Relaxed structures: C2/m Al2O3(100) on Fd-3m C(100)

2 cells of Al2O3(100) on 5 of C(100), with [001] along [01-3]; the film is strained by +0.3% and −3.1% in the plane and +1.4% along its normal. The learned potential PET-MAD placed the film on the substrate, for up to three pairs of terminations. DFT then relaxed up to 6 Å on each side of the interface, with the rest of the substrate held and the rest of the film rigid, and the same atoms of each slab alone.

The strained slab of C2/m Al2O3(100) alone (32 Al and 48 O atoms), relaxed in r2SCAN+rVV10:
80
Lattice="2.5165 5.0329 0 -5.0329 2.5165 0 0 0 34.56" pbc="T T F"
O 1.722 3.898 6.63
O -0.794 5.156 6.63
O 0.308 1.071 6.656
O -2.208 2.329 6.656
Al 1.013 5.626 6.894
Al -1.503 6.884 6.894
Al 1.018 2.49 7.476
Al -1.498 3.748 7.476
O -0.233 3.134 8.527
O -2.749 4.393 8.527
O 1.001 5.601 8.713
O -1.516 6.859 8.713
Al 2.276 5.006 9.721
Al -0.241 6.264 9.721
Al -0.273 3.054 10.414
Al -2.789 4.313 10.414
O 0.454 1.362 10.504
O -2.062 2.621 10.504
O 1.587 3.627 10.614
O -0.929 4.885 10.614
O -0.203 3.194 12.384
O -2.72 4.453 12.384
O 0.946 5.479 12.514
O -1.571 6.737 12.514
Al 1.667 3.777 12.563
Al -0.849 5.035 12.563
Al -0.874 1.829 13.332
Al -3.39 3.087 13.332
O 0.407 1.247 14.353
O -2.109 2.505 14.353
O 1.605 3.667 14.427
O -0.912 4.926 14.427
Al 0.368 4.342 15.449
Al -2.148 5.6 15.449
Al 0.346 1.136 16.217
Al -2.17 2.394 16.217
O 1.067 5.726 16.265
O -1.449 6.985 16.265
O -0.304 2.978 16.397
O -2.82 4.237 16.397
O 0.416 1.287 18.163
O -2.101 2.545 18.163
Al -0.23 3.128 18.342
O 1.565 3.571 18.293
Al -2.747 4.386 18.342
O -0.952 4.83 18.293
Al 2.262 4.955 19.111
Al -0.255 6.213 19.111
O 1.026 5.63 20.132
O -1.49 6.889 20.132
O -0.293 3.018 20.206
O -2.81 4.276 20.206
Al 0.987 2.434 21.228
Al -1.529 3.692 21.228
O 1.686 3.819 22.044
O -0.83 5.077 22.044
Al 0.965 5.52 21.996
Al -1.551 6.778 21.996
O 0.315 1.071 22.176
O -2.201 2.329 22.176
O 1.042 5.668 23.936
O -1.474 6.926 23.936
O -0.34 2.903 24.04
O -2.857 4.161 24.04
Al 0.386 1.21 24.142
Al -2.13 2.468 24.142
Al 0.354 4.29 24.832
Al -2.163 5.548 24.832
O 1.629 3.696 25.84
O -0.887 4.954 25.84
O 0.345 1.13 26.028
O -2.171 2.389 26.028
Al -0.906 1.774 27.08
Al -3.422 3.032 27.08
Al 1.616 3.671 27.66
Al -0.901 4.929 27.66
O -0.195 3.195 27.904
O -2.712 4.453 27.904
O 0.906 5.397 27.927
O -1.611 6.655 27.927
